Relaxed structures from a DFT study of the N vacancy at the threading mixed (a+c) dislocation in AlN (P63mc)

They can include metastable forms and reference structures, such as a clean host or a free molecule. Learned potentials proposed many of the starting structures, and made any amorphous part.

The defect in the dipole's cell (Al336N335, charge -1), relaxed in r2SCAN:
671
Lattice="18.421 -18.8895 1.8583 18.7425 18.8895 -2.6399 0 0 9.9566" pbc="T T T"
N 16.71 11.742 -1.479
N 22.889 11.652 -1.542
Al 27.48 7.237 -1.393
N 19.826 11.7 -1.421
Al 25.931 9.85 -1.263
N 21.57 14.375 -1.272
Al 13.484 9.963 -1.191
N 18.514 14.426 -1.23
N 15.458 14.476 -1.225
Al 24.436 7.197 -1.077
Al 26.078 4.558 -1.04
Al 15.104 7.215 -1.017
Al 16.648 9.928 -0.955
Al 22.871 9.867 -0.998
Al 24.455 12.517 -1.014
N 20.407 17.102 -0.958
Al 18.255 7.22 -0.894
Al 21.366 7.2 -0.914
Al 19.779 9.898 -0.893
Al 15.151 12.651 -0.933
N 17.339 17.178 -0.929
Al 27.924 1.99 -0.811
Al 16.831 4.522 -0.809
Al 19.958 4.52 -0.778
Al 23.041 4.512 -0.847
Al 18.294 12.609 -0.79
Al 21.401 12.569 -0.818
Al 31.392 1.185 -0.678
Al 24.854 1.837 -0.687
Al 34.493 1.028 -0.638
Al 18.678 1.823 -0.589
Al 21.769 1.817 -0.614
Al 20.091 15.287 -0.559
Al 29.582 -0.585 -0.51
Al 17.041 15.352 -0.541
Al 26.652 -0.826 -0.419
Al 18.928 18.023 -0.252
N 31.922 4.726 -0.249
Al 9.436 0.452 -0.075
Al 33.415 3.71 -0.08
Al 28.609 -3.509 -0.003
N 7.089 4.408 -0.023
Al 6.548 0.775 0.055
Al 3.491 0.867 0.068
Al 13.172 -3.682 0.236
N 8.827 7.088 0.28
Al 30.323 -6.105 0.413
Al 5.424 3.534 0.386
N 28.979 4.653 0.357
N 10.393 9.898 0.41
N 10.369 4.265 0.466
N 27.439 7.247 0.489
N 8.713 -4.673 0.637
Al 8.615 3.43 0.594
N 11.959 7.111 0.628
N 25.893 9.876 0.623
Al 11.759 -6.376 0.714
Al 30.571 3.894 0.715
Al 7.187 6.201 0.686
N 13.509 9.944 0.729
N 7.165 -7.282 0.797
N 26.063 4.545 0.841
N 24.416 7.202 0.811
Al 29.02 6.399 0.92
N 15.121 7.197 0.897
N 22.847 9.884 0.895
N 24.406 12.557 0.874
Al 10.247 -9.024 0.986
Al 10.266 -3.883 1.005
N 13.674 4.412 0.951
N 23.049 4.501 1.047
Al 10.358 6.122 1.022
N 18.266 7.212 1.012
N 21.364 7.199 0.983
N 16.659 9.927 0.957
N 19.773 9.907 1.008
N 15.146 12.65 0.972
Al 32.497 -3.277 1.132
N 32.749 -1.442 1.072
N 27.944 1.938 1.077
N 16.852 4.499 1.1
N 19.974 4.506 1.124
Al 27.467 9 1.054
N 18.275 12.627 1.117
N 21.367 12.596 1.08
Al 8.736 -6.422 1.209
N 5.822 -4.582 1.172
N 31.416 1.374 1.215
N 24.873 1.812 1.212
Al 11.929 8.972 1.159
N 29.583 -0.584 1.346
N 34.524 1.085 1.273
N 12.497 1.611 1.322
N 15.602 1.765 1.306
N 18.699 1.803 1.314
N 21.789 1.799 1.287
Al 25.986 6.332 1.317
Al 13.501 11.786 1.309
N 20.02 15.323 1.343
N 16.927 15.377 1.35
Al 27.645 3.731 1.395
Al 13.551 6.262 1.4
Al 15.065 9.031 1.44
Al 24.405 8.976 1.377
N 7.794 -1.974 1.501
N 20.517 -0.907 1.518
N 23.6 -0.906 1.495
N 26.672 -0.856 1.476
Al 12.158 3.441 1.531
Al 22.929 6.3 1.544
Al 22.902 11.648 1.546
N 4.731 -1.839 1.612
N 11.315 -1.332 1.632
N 14.346 -0.993 1.631
N 17.432 -0.916 1.561
Al 24.625 3.623 1.637
Al 16.708 6.321 1.586
Al 19.836 6.313 1.629
Al 18.212 9.018 1.579
Al 21.326 8.989 1.555
Al 16.677 11.728 1.603
N 18.868 18.06 1.646
N 22.319 -14.391 1.709
N 19.208 -14.333 1.731
Al 7.38 -3.755 1.733
N 19.232 -3.611 1.744
N 22.326 -3.62 1.711
Al 34.346 -0.721 1.693
Al 15.319 3.587 1.707
Al 21.552 3.609 1.745
Al 19.816 11.691 1.655
Al 15.266 14.444 1.678
N 25.453 -3.602 1.756
Al 31.338 -0.484 1.807
N 9.41 0.483 1.788
Al 18.449 3.617 1.766
N 33.398 3.787 1.79
Al 21.539 14.355 1.814
N 16.156 -14.263 1.897
N 20.927 -11.687 1.868
N 24.071 -11.744 1.917
N 22.537 -9.025 1.918
N 20.926 -6.317 1.861
N 24.046 -6.329 1.883
N 16.166 -3.63 1.861
N 28.658 -3.513 1.915
N 6.558 0.815 1.945
Al 23.375 0.912 1.921
Al 26.483 0.982 1.852
Al 29.56 1.349 1.879
Al 18.443 14.398 1.856
Al 18.835 -17.964 1.957
N 17.833 -11.639 1.978
N 19.423 -8.989 1.955
N 25.679 -9.042 2.024
N 17.835 -6.302 1.957
N 27.191 -6.284 2.029
Al 4.397 -3.648 1.989
Al 14.123 0.837 2.004
N 3.513 0.897 1.968
Al 17.194 0.901 1.982
Al 20.281 0.907 1.963
Al 33.034 2.014 2.035
N 16.341 -8.969 2.135
N 13.146 -3.757 2.103
Al 20.366 17.076 2.119
Al 20.727 -15.296 2.218
N 14.771 -6.337 2.188
Al 19.012 -1.8 2.198
Al 22.096 -1.802 2.164
Al 25.191 -1.773 2.161
Al 28.3 -1.668 2.153
Al 11.169 0.522 2.173
Al 17.301 17.135 2.163
Al 17.664 -15.245 2.305
N 14.776 -11.585 2.259
Al 15.941 -1.821 2.278
Al 9.482 -1.489 2.334
Al 6.343 -1.021 2.283
Al 3.25 -0.924 2.346
N 5.448 3.568 2.293
Al 22.465 -12.621 2.419
N 30.387 -6.145 2.353
Al 17.732 -4.502 2.448
Al 20.801 -4.507 2.361
Al 23.915 -4.505 2.366
Al 12.894 -1.968 2.395
Al 19.368 -12.578 2.454
Al 20.973 -9.904 2.504
Al 24.092 -9.938 2.535
N 13.263 -8.968 2.459
Al 19.395 -7.198 2.517
Al 22.492 -7.216 2.474
Al 27.09 -4.437 2.47
N 8.632 3.434 2.486
N 30.435 3.679 2.489
Al 17.893 -9.876 2.621
Al 25.628 -7.208 2.557
N 11.708 -6.342 2.593
Al 8.188 1.592 2.647
N 7.213 6.216 2.595
Al 16.312 -12.531 2.652
N 11.724 -11.593 2.686
Al 27.235 -9.955 2.715
Al 16.338 -7.197 2.695
Al 14.712 -4.549 2.654
Al 5.107 1.74 2.658
Al 2.027 1.805 2.669
Al 28.785 -7.129 2.774
N 10.139 -3.662 2.775
Al 31.959 4.602 2.835
N 28.967 6.331 2.801
Al 14.839 -9.844 2.891
N 10.198 -8.997 2.867
Al 30.392 -4.312 2.923
N 10.412 6.12 2.945
N 27.422 8.966 2.937
Al 13.29 -7.207 3.017
N 32.175 -3.433 2.964
Al 7.091 4.37 3.04
Al 13.307 -12.456 3.069
N 8.681 -6.365 3.088
Al 11.698 -4.556 3.107
N 11.963 8.955 3.078
N 25.932 6.296 3.203
N 13.524 11.787 3.227
Al 11.782 -9.855 3.279
N 27.545 3.648 3.265
N 13.58 6.244 3.311
Al 8.796 7.078 3.341
N 24.367 8.958 3.266
N 12.138 3.45 3.423
N 22.888 6.277 3.439
N 15.085 9.026 3.353
N 22.884 11.654 3.437
Al 10.256 -7.253 3.458
N 24.559 3.583 3.53
Al 29.139 4.567 3.497
N 16.705 6.306 3.492
N 19.811 6.298 3.53
N 18.209 9.021 3.484
N 21.305 8.984 3.452
Al 10.357 9.892 3.471
N 16.687 11.757 3.517
N 7.278 -3.668 3.6
N 34.261 -0.736 3.568
N 15.297 3.565 3.614
N 21.503 3.579 3.645
Al 10.412 4.294 3.551
Al 27.497 7.211 3.584
N 19.817 11.707 3.556
N 15.239 14.499 3.594
N 31.33 -0.515 3.668
N 29.481 1.24 3.743
N 18.415 3.592 3.671
Al 11.942 7.128 3.69
Al 25.936 9.841 3.716
N 21.546 14.379 3.708
Al 8.83 -4.631 3.756
N 23.318 0.873 3.823
N 26.413 0.932 3.756
Al 13.484 9.955 3.797
N 18.442 14.435 3.755
N 18.858 -17.935 3.862
Al 7.213 -7.266 3.896
N 4.323 -3.602 3.881
N 14.096 0.801 3.899
N 17.157 0.867 3.881
N 20.234 0.874 3.863
N 33.02 2.055 3.901
Al 26.089 4.557 3.939
Al 24.44 7.196 3.902
Al 32.666 -1.642 4.014
N 11.15 0.552 4.049
Al 13.651 4.458 4.012
Al 15.104 7.215 3.963
Al 16.639 9.936 4.032
Al 22.871 9.867 3.981
Al 24.454 12.514 3.964
Al 15.111 12.682 4.05
N 20.38 17.105 4.019
N 20.746 -15.268 4.121
N 18.968 -1.834 4.097
N 22.052 -1.836 4.064
N 25.149 -1.814 4.062
N 28.253 -1.721 4.054
Al 23.043 4.514 4.131
Al 18.253 7.223 4.086
Al 21.366 7.202 4.065
Al 19.777 9.902 4.086
N 17.286 17.174 4.055
N 17.674 -15.208 4.201
N 15.899 -1.86 4.174
N 9.423 -1.381 4.235
N 6.283 -0.966 4.186
N 3.19 -0.879 4.245
Al 27.889 1.991 4.203
Al 16.831 4.522 4.169
Al 19.958 4.521 4.201
Al 18.283 12.614 4.196
Al 21.395 12.571 4.163
N 19.367 -12.556 4.35
N 22.476 -12.599 4.321
Al 5.829 -4.603 4.271
N 17.685 -4.532 4.341
N 20.764 -4.531 4.26
N 23.882 -4.532 4.271
N 12.874 -2.023 4.274
Al 31.35 1.305 4.271
Al 24.844 1.838 4.29
N 20.964 -9.897 4.403
N 24.097 -9.936 4.442
N 19.366 -7.208 4.413
N 22.475 -7.227 4.377
N 27.044 -4.479 4.378
Al 29.608 -0.543 4.432
Al 34.467 1.008 4.361
Al 12.497 1.678 4.393
Al 15.586 1.797 4.38
Al 18.677 1.823 4.39
Al 21.766 1.817 4.364
Al 20.054 15.291 4.418
Al 16.903 15.35 4.403
N 16.297 -12.505 4.538
N 17.87 -9.868 4.513
N 25.622 -7.228 4.469
N 14.648 -4.586 4.538
Al 26.655 -0.822 4.547
N 8.136 1.655 4.538
Al 17.377 -17.011 4.595
N 27.253 -9.974 4.631
N 16.292 -7.212 4.583
Al 7.737 -2.047 4.601
Al 17.416 -0.891 4.638
Al 20.497 -0.889 4.595
Al 23.579 -0.885 4.572
N 1.979 1.845 4.569
N 5.064 1.786 4.558
N 28.786 -7.175 4.692
Al 4.693 -1.871 4.69
Al 11.284 -1.213 4.727
Al 14.332 -0.951 4.707
N 31.851 4.674 4.697
Al 18.889 18.018 4.728
Al 19.244 -14.365 4.817
Al 22.339 -14.42 4.784
N 14.795 -9.856 4.777
N 30.262 -4.36 4.787
Al 19.218 -3.595 4.823
Al 22.304 -3.603 4.785
Al 25.417 -3.582 4.819
N 13.251 -12.495 4.941
Al 20.939 -11.7 4.948
N 13.231 -7.237 4.901
Al 20.917 -6.306 4.939
Al 16.164 -3.606 4.947
Al 9.435 0.452 4.904
Al 33.392 3.718 4.898
Al 16.208 -14.304 4.991
Al 24.064 -11.756 4.986
Al 19.431 -8.989 5.036
Al 22.531 -9.022 4.993
Al 17.838 -6.293 5.042
Al 24.026 -6.316 4.956
N 11.613 -4.637 4.976
Al 28.567 -3.5 4.973
Al 6.546 0.775 5.034
Al 3.487 0.867 5.049
N 7.088 4.407 4.955
Al 17.863 -11.656 5.064
Al 25.657 -9.041 5.091
Al 27.157 -6.27 5.095
N 11.734 -9.885 5.161
Al 16.362 -8.975 5.226
Al 13.17 -3.683 5.215
N 10.197 -7.287 5.338
Al 14.79 -6.321 5.283
N 8.824 7.084 5.258
Al 14.82 -11.627 5.362
Al 30.297 -6.185 5.416
Al 5.422 3.533 5.364
N 10.369 4.266 5.445
N 29.05 4.555 5.36
N 10.38 9.886 5.386
N 27.454 7.217 5.46
Al 13.302 -8.99 5.554
N 8.709 -4.676 5.617
Al 8.615 3.43 5.572
N 11.96 7.116 5.608
N 25.9 9.865 5.6
Al 11.759 -6.38 5.694
Al 7.185 6.199 5.665
N 13.512 9.968 5.715
Al 11.786 -11.637 5.794
N 7.165 -7.287 5.777
Al 30.621 3.68 5.839
N 26.084 4.527 5.822
N 24.424 7.194 5.79
Al 31.984 -3.589 5.913
N 32.643 -1.73 5.922
N 13.675 4.414 5.929
Al 29.036 6.335 5.881
N 15.121 7.206 5.876
N 22.851 9.88 5.873
N 16.646 9.96 5.938
N 24.41 12.551 5.851
Al 10.251 -9.032 5.967
Al 10.264 -3.888 5.983
N 31.232 1.814 6.049
N 23.053 4.5 6.025
Al 10.358 6.123 6
N 18.263 7.221 5.99
N 21.366 7.199 5.961
Al 27.474 8.978 6.026
N 19.774 9.909 5.985
N 15.117 12.794 5.973
N 27.953 1.881 6.096
N 16.852 4.502 6.078
N 19.974 4.509 6.102
Al 11.93 8.982 6.137
N 18.281 12.635 6.097
N 21.37 12.594 6.059
Al 8.736 -6.426 6.188
N 5.813 -4.582 6.152
N 24.867 1.809 6.191
N 29.61 -0.646 6.319
N 34.416 1.054 6.257
N 12.496 1.612 6.301
N 15.602 1.766 6.284
N 18.697 1.804 6.292
N 21.786 1.8 6.265
Al 25.998 6.317 6.294
Al 13.488 11.839 6.292
N 20.038 15.327 6.315
N 16.974 15.4 6.308
N 26.645 -0.857 6.444
Al 27.668 3.689 6.379
Al 13.552 6.266 6.378
Al 15.062 9.046 6.421
Al 24.409 8.97 6.354
N 17.323 -16.984 6.493
N 7.789 -1.975 6.479
N 17.43 -0.915 6.539
N 20.513 -0.907 6.496
N 23.59 -0.906 6.472
Al 12.158 3.442 6.508
Al 22.932 6.298 6.521
Al 21.326 8.989 6.532
Al 22.905 11.645 6.524
N 4.72 -1.839 6.59
N 11.314 -1.331 6.61
N 14.345 -0.993 6.609
Al 34.209 -0.794 6.619
Al 24.63 3.619 6.614
Al 16.708 6.326 6.565
Al 19.834 6.317 6.607
Al 18.205 9.033 6.555
Al 19.816 11.692 6.635
Al 16.654 11.786 6.573
N 18.889 18.069 6.624
N 22.316 -14.392 6.688
N 19.202 -14.335 6.712
Al 7.375 -3.756 6.711
N 19.227 -3.612 6.722
N 22.314 -3.621 6.688
N 25.416 -3.607 6.727
Al 15.319 3.588 6.685
Al 18.449 3.619 6.745
Al 21.553 3.61 6.723
N 20.924 -11.689 6.847
N 20.922 -6.319 6.84
N 16.163 -3.631 6.839
N 9.407 0.483 6.767
Al 26.468 0.972 6.839
Al 29.608 1.209 6.838
N 33.376 3.818 6.781
Al 18.463 14.407 6.819
Al 21.548 14.354 6.789
Al 15.278 14.696 6.83
Al 18.828 -17.972 6.943
N 16.147 -14.262 6.876
N 24.068 -11.747 6.895
N 19.42 -8.991 6.933
N 22.534 -9.027 6.897
N 17.832 -6.305 6.936
N 24.037 -6.333 6.862
N 28.51 -3.511 6.859
N 6.552 0.814 6.923
N 3.499 0.896 6.947
Al 20.278 0.908 6.941
Al 23.37 0.912 6.901
N 17.829 -11.641 6.956
N 25.673 -9.049 7.002
N 27.171 -6.293 7.007
Al 4.385 -3.648 6.967
Al 31.163 -1.32 6.962
Al 14.123 0.838 6.982
Al 17.193 0.902 6.96
Al 32.926 2.044 6.99
N 16.335 -8.975 7.114
N 13.145 -3.758 7.081
Al 22.088 -1.803 7.142
Al 25.17 -1.779 7.138
Al 28.225 -1.678 7.126
Al 20.378 17.076 7.094
Al 17.32 17.155 7.113
Al 20.722 -15.297 7.198
N 14.762 -11.603 7.243
N 14.769 -6.339 7.167
Al 19.009 -1.8 7.176
Al 11.168 0.523 7.152
Al 17.652 -15.25 7.285
N 30.328 -6.203 7.315
Al 20.794 -4.509 7.34
Al 23.894 -4.509 7.346
Al 15.94 -1.821 7.256
Al 9.481 -1.49 7.311
Al 6.338 -1.022 7.261
Al 3.235 -0.926 7.323
N 5.444 3.567 7.271
Al 19.364 -12.58 7.432
Al 22.463 -12.623 7.397
N 13.257 -8.974 7.437
Al 17.729 -4.504 7.426
Al 12.893 -1.968 7.373
Al 20.97 -9.906 7.483
Al 24.088 -9.942 7.514
Al 19.392 -7.2 7.496
Al 22.486 -7.22 7.453
Al 25.615 -7.218 7.536
Al 27.019 -4.452 7.461
N 8.63 3.434 7.463
Al 16.308 -12.533 7.633
Al 17.89 -9.878 7.6
N 11.707 -6.345 7.572
Al 14.71 -4.551 7.632
Al 8.185 1.591 7.625
Al 5.1 1.739 7.636
Al 2.009 1.802 7.646
N 30.428 3.819 7.63
N 7.212 6.216 7.574
N 11.719 -11.606 7.667
Al 27.229 -9.964 7.696
Al 16.335 -7.201 7.673
Al 30.194 -4.297 7.714
N 10.199 -9.004 7.846
Al 28.759 -7.152 7.774
N 10.14 -3.664 7.752
Al 31.965 4.682 7.844
N 28.939 6.386 7.762
Al 14.831 -9.855 7.868
N 10.413 6.12 7.923
N 27.414 8.981 7.912
Al 13.284 -12.507 8.033
Al 13.288 -7.212 7.995
Al 7.09 4.37 8.018
N 8.683 -6.369 8.066
Al 11.699 -4.558 8.085
N 11.965 8.958 8.053
N 27.534 3.646 8.244
N 25.93 6.298 8.184
N 24.367 8.959 8.244
N 13.538 11.807 8.209
Al 11.781 -9.868 8.26
N 13.581 6.245 8.289
Al 8.797 7.079 8.32
N 15.086 9.028 8.332
Al 10.256 -7.259 8.437
N 12.138 3.45 8.4
N 22.886 6.275 8.417
N 21.307 8.981 8.429
N 34.302 -0.682 8.51
N 24.555 3.58 8.507
Al 10.412 4.295 8.529
Al 29.069 4.653 8.46
N 16.705 6.306 8.47
N 19.812 6.296 8.507
N 18.214 9.015 8.458
Al 10.363 9.898 8.452
N 7.281 -3.67 8.577
N 15.297 3.565 8.592
N 18.415 3.591 8.649
N 21.502 3.578 8.622
Al 8.832 -4.634 8.733
N 31.333 -0.683 8.667
N 26.429 0.926 8.739
N 29.546 1.201 8.732
Al 11.942 7.129 8.666
N 18.825 -17.939 8.843
N 20.235 0.874 8.842
N 23.323 0.873 8.803
Al 7.216 -7.274 8.872
N 4.331 -3.604 8.857
N 14.097 0.802 8.877
N 17.158 0.868 8.86
N 32.99 2.036 8.883
N 22.052 -1.836 9.043
N 25.146 -1.814 9.042
N 28.233 -1.731 9.023
N 11.15 0.553 9.027
Al 13.651 4.458 8.99
N 20.738 -15.271 9.099
N 18.968 -1.833 9.075
N 17.656 -15.219 9.177
Al 5.834 -4.607 9.247
N 20.765 -4.531 9.24
N 15.899 -1.859 9.152
Al 32.822 -1.611 9.153
N 9.425 -1.381 9.213
N 6.287 -0.967 9.163
N 3.199 -0.878 9.222
N 19.365 -12.56 9.328
N 22.475 -12.601 9.299
N 17.687 -4.53 9.319
N 23.882 -4.531 9.253
N 12.875 -2.022 9.251
N 20.965 -9.898 9.382
N 24.097 -9.937 9.421
N 19.367 -7.207 9.392
N 22.476 -7.227 9.356
N 25.624 -7.229 9.448
N 27.039 -4.475 9.376
Al 12.498 1.679 9.371
Al 15.586 1.797 9.358
N 16.3 -12.499 9.518
N 17.872 -9.866 9.491
N 14.649 -4.583 9.516
N 8.137 1.656 9.516
N 1.986 1.848 9.545
N 5.067 1.786 9.535
Al 17.323 -17.029 9.56
N 27.255 -9.974 9.612
N 16.295 -7.207 9.56
N 30.23 -4.364 9.608
Al 7.74 -2.049 9.578
Al 17.417 -0.891 9.616
Al 20.497 -0.889 9.574
Al 23.579 -0.885 9.552
N 28.793 -7.173 9.69
Al 4.699 -1.872 9.667
Al 11.285 -1.213 9.705
Al 14.333 -0.95 9.685
Al 19.233 -14.371 9.792
Al 22.334 -14.421 9.762
N 14.8 -9.84 9.752
Al 19.219 -3.593 9.801
Al 22.305 -3.603 9.765
Al 25.42 -3.579 9.808
N 13.256 -12.451 9.912
Al 20.938 -11.702 9.925
N 13.232 -7.231 9.879
Al 20.919 -6.306 9.918
Al 24.028 -6.316 9.935
Al 16.165 -3.604 9.925
Al 16.202 -14.299 9.968
Al 24.064 -11.756 9.965
Al 17.866 -11.654 10.043
Al 19.433 -8.988 10.015
Al 22.531 -9.023 9.972
Al 17.841 -6.29 10.02
N 11.614 -4.634 9.954
N 11.733 -9.867 10.141
Al 25.659 -9.041 10.071
Al 27.163 -6.268 10.077
Al 16.367 -8.968 10.203
Al 14.827 -11.606 10.33
N 10.197 -7.28 10.316
Al 14.792 -6.318 10.26
Al 13.304 -8.982 10.531
Al 11.776 -11.619 10.76
N 17.334 -16.969 11.457
